Relaxed structures: I4/m Ta4N5(001) on Fm-3m TiC(100)

1 cell of Ta4N5(001) on 5 of TiC(100), with [010] along [01-3]; the film is strained by −0.1% and −0.1% in the plane and +0.3% along its normal. The learned potential PET-MAD placed the film on the substrate, for up to three pairs of terminations. DFT then relaxed up to 6 Å on each side of the interface, with the rest of the substrate held and the rest of the film rigid, and the same atoms of each slab alone.

The interface (30 C, 30 N, 24 Ta and 30 Ti atoms), relaxed in r2SCAN+rVV10:
114
Lattice="3.0589 6.1178 0 -6.1178 3.0589 0 0 0 38.4" pbc="T T F"
C -0.001 0 7.277
C -3.06 3.059 7.277
C -0.001 3.059 7.277
C -3.06 6.118 7.277
C -0.001 6.118 7.277
Ti -1.531 1.53 7.378
Ti -4.59 4.589 7.378
Ti -1.531 4.589 7.378
Ti 1.528 4.589 7.378
Ti -1.531 7.648 7.378
Ti -0.001 0.002 9.467
C -1.531 1.529 9.451
Ti -3.06 3.061 9.467
Ti -0.001 3.061 9.467
C -4.59 4.588 9.451
C -1.531 4.588 9.451
C 1.528 4.588 9.451
Ti -3.06 6.12 9.467
Ti -0.001 6.12 9.467
C -1.531 7.647 9.451
Ti -1.531 1.532 11.612
C -3.059 3.058 11.604
C 0 3.058 11.604
Ti -4.589 4.591 11.612
Ti -1.531 4.591 11.612
Ti 1.528 4.591 11.612
C -3.059 6.117 11.604
C 0 6.117 11.604
C 3.059 6.117 11.604
Ti -1.53 7.65 11.612
C -1.53 1.53 13.77
Ti -6.116 3.058 13.764
Ti -3.062 3.061 13.764
Ti 0.001 3.062 13.764
C -4.589 4.589 13.773
C -1.53 4.589 13.773
C 1.529 4.589 13.773
Ti -3.059 6.119 13.765
Ti -0.002 6.116 13.764
C -1.53 7.648 13.773
Ti -1.53 1.53 15.891
C -6.114 3.059 15.941
C -3.064 3.06 15.941
C 0 3.064 15.941
Ti -4.589 4.586 15.91
Ti -1.527 4.589 15.91
Ti 1.526 4.589 15.91
C -3.06 6.118 15.936
C -0.001 6.114 15.941
Ti -1.53 7.651 15.91
C -1.53 1.53 18.041
Ti -3.059 6.118 18.029
Ti -0.026 0.05 18.057
Ti -3.034 3.01 18.057
Ti -0.049 3.034 18.057
C -4.606 4.596 18.12
C -1.537 4.572 18.119
C 1.536 4.606 18.12
Ti 0.048 6.144 18.057
C -1.513 7.641 18.12
Ta -1.59 4.546 20.221
Ta -4.631 4.649 20.221
Ta 1.589 4.631 20.221
N -3.059 6.118 20.206
Ta -1.488 7.588 20.221
N -6.069 3.061 20.28
N -3.108 3.058 20.279
N -0.002 3.108 20.279
N 0.001 6.069 20.28
N -1.53 1.53 22.437
Ta -0.015 2.944 22.449
Ta -2.943 3.044 22.448
N -4.555 4.518 22.387
N -1.46 4.623 22.386
N 1.459 4.554 22.387
Ta 2.942 6.134 22.449
Ta 0.014 6.233 22.449
N -1.564 7.719 22.387
Ta -1.646 4.598 24.489
Ta 1.646 4.579 24.489
Ta -4.58 4.706 24.49
N -3.059 6.118 24.541
Ta -1.539 7.531 24.49
N -3.13 3.032 24.595
N -6.048 3.087 24.595
N -0.028 3.13 24.595
N 0.028 6.048 24.594
N -1.529 1.529 26.674
Ta -0.013 2.938 26.699
Ta -2.936 3.05 26.698
N -4.578 4.506 26.686
N -1.445 4.608 26.687
N 1.445 4.572 26.687
Ta 2.935 6.128 26.7
Ta 0.01 6.237 26.696
N -1.541 7.738 26.688
N 0.016 0.05 28.828
N -3.074 3.01 28.826
N -0.046 3.075 28.828
Ta 1.633 4.531 28.838
Ta -1.634 4.644 28.84
Ta -4.531 4.69 28.84
N -3.058 6.116 28.772
N 0.048 6.104 28.826
Ta -1.588 7.542 28.839
Ta 0.081 2.995 30.806
Ta -2.999 3.137 30.804
Ta 3.003 6.033 30.808
Ta -0.074 6.175 30.806
N -4.617 4.489 31.044
N -1.432 4.553 31.039
N 1.436 4.621 31.045
N -1.49 7.736 31.04
N -1.529 1.529 31.146

The strained slab of I4/m Ta4N5(001) alone (30 N and 24 Ta atoms), relaxed in r2SCAN+rVV10:
54
Lattice="3.0589 6.1178 0 -6.1178 3.0589 0 0 0 25.6" pbc="T T F"
N -3.056 6.123 7.2
N -6.005 3.063 7.422
N -3.166 3.064 7.422
N 0.003 3.175 7.423
N 0.002 6.012 7.422
Ta -1.611 4.55 7.592
Ta 1.616 4.637 7.592
Ta -4.63 4.676 7.592
Ta -1.482 7.569 7.592
N -1.527 1.534 9.608
Ta -0.047 2.943 9.582
Ta -2.936 3.015 9.583
N -4.549 4.551 9.583
N -1.485 4.63 9.582
N 1.49 4.557 9.583
Ta 0.051 6.243 9.582
Ta 2.941 6.172 9.581
N -1.564 7.694 9.584
Ta -1.634 4.608 11.687
Ta 1.64 4.579 11.688
Ta -4.571 4.699 11.686
N -3.056 6.123 11.709
Ta -1.541 7.545 11.686
N -6.042 3.072 11.755
N -3.129 3.055 11.755
N -0.004 3.138 11.755
N 0.011 6.05 11.753
N -1.526 1.533 13.847
Ta -0.01 2.943 13.872
Ta -2.933 3.054 13.87
N -4.575 4.51 13.859
N -1.442 4.612 13.859
N 1.449 4.577 13.86
Ta 2.938 6.132 13.872
Ta 0.013 6.242 13.868
N -1.538 7.742 13.86
N -3.055 6.121 15.944
N 0.019 0.055 16
N -3.071 3.015 15.999
N -0.043 3.079 16.001
Ta 1.637 4.536 16.011
Ta -1.631 4.648 16.013
Ta -4.527 4.695 16.012
N 0.051 6.109 15.999
Ta -1.585 7.546 16.012
Ta 0.084 3 17.978
Ta -2.996 3.141 17.977
Ta 3.006 6.038 17.98
Ta -0.07 6.18 17.978
N -4.613 4.494 18.216
N -1.429 4.557 18.211
N 1.44 4.626 18.217
N -1.487 7.741 18.212
N -1.525 1.533 18.318
